Relaxed surfaces of Sm2S3 (Pnma)

Miller indices refer to the conventional cell with roughly a = 7.4 Å, b = 4.0 Å, c = 15.5 Å. A slab's termination, or an adsorbate's site, needn't be the most stable one. Unless it was free, the lattice is the bulk crystal's, which may come from another functional.

A (100) slab (12 S and 8 Sm atoms), relaxed in r2SCAN with the first 8 atoms held:
20
Lattice="3.9866 0 0 0 15.4785 0 0 0 22.7404" pbc="T T F"
Sm 2.99 3.162 10.31
S 2.99 12.093 10.268
S 0.997 1.045 10.442
S 2.99 6.061 11.297
S 0.997 9.417 11.443
S 2.99 14.434 12.299
Sm 0.997 12.316 12.431
S 0.997 3.386 12.472
S 0.997 13.479 7.892
S 2.99 8.769 8.389
S 0.997 4.355 8.801
Sm 0.997 10.779 8.876
Sm 2.99 14.592 9.382
Sm 0.997 6.958 9.613
Sm 2.99 8.521 13.127
Sm 0.997 0.887 13.359
Sm 2.99 4.699 13.864
S 2.99 11.123 13.94
S 0.997 6.709 14.351
S 2.99 2 14.848

A (100) slab (12 S and 8 Sm atoms), relaxed in r2SCAN with the first 11 atoms held:
20
Lattice="3.9866 0 0 0 15.4785 0 0 0 22.7404" pbc="T T F"
S 0.997 13.479 6.642
S 2.99 8.769 7.139
S 0.997 4.355 7.551
Sm 0.997 10.779 7.626
Sm 2.99 14.592 8.132
Sm 0.997 6.958 8.363
S 2.99 12.093 9.018
Sm 2.99 3.162 9.06
S 0.997 1.045 9.192
S 2.99 6.061 10.047
S 0.997 9.417 10.193
S 0.997 3.518 11.133
Sm 0.997 12.099 11.352
S 2.99 14.367 11.457
Sm 2.99 8.415 11.871
Sm 0.997 0.922 12.111
Sm 2.99 4.695 12.621
S 2.99 10.945 12.824
S 0.997 6.705 13.124
S 2.99 2.09 13.59

A (100) slab with CO added as an adsorbate (1 C, 1 O, 24 S and 16 Sm atoms), relaxed in r2SCAN with the first 22 atoms held:
42
Lattice="7.9731 0 0 0 15.4785 0 0 0 22.7404" pbc="T T F"
S 0.997 13.479 6.642
S 4.983 13.479 6.642
S 2.99 8.769 7.139
S 6.976 8.769 7.139
S 0.997 4.355 7.551
S 4.983 4.355 7.551
Sm 0.997 10.779 7.626
Sm 4.983 10.779 7.626
Sm 2.99 14.592 8.132
Sm 6.976 14.592 8.132
Sm 0.997 6.958 8.363
Sm 4.983 6.958 8.363
S 2.99 12.093 9.018
S 6.976 12.093 9.018
Sm 2.99 3.162 9.06
Sm 6.976 3.162 9.06
S 0.997 1.045 9.192
S 4.983 1.045 9.192
S 2.99 6.061 10.047
S 6.976 6.061 10.047
S 0.997 9.417 10.193
S 4.983 9.417 10.193
S 0.997 3.519 11.132
S 4.983 3.521 11.133
Sm 4.984 12.102 11.335
Sm 0.997 12.123 11.397
S 3.01 14.38 11.432
S 6.958 14.38 11.433
Sm 2.988 8.409 11.862
Sm 6.978 8.41 11.862
Sm 0.997 0.926 12.103
Sm 4.984 0.929 12.108
Sm 2.99 4.693 12.622
Sm 6.977 4.694 12.622
S 3.026 10.928 12.839
S 6.942 10.929 12.839
S 0.997 6.7 13.126
S 4.983 6.7 13.125
S 2.986 2.085 13.591
S 6.981 2.086 13.591
C 1.006 13.042 13.854
O 1.012 13.353 14.938
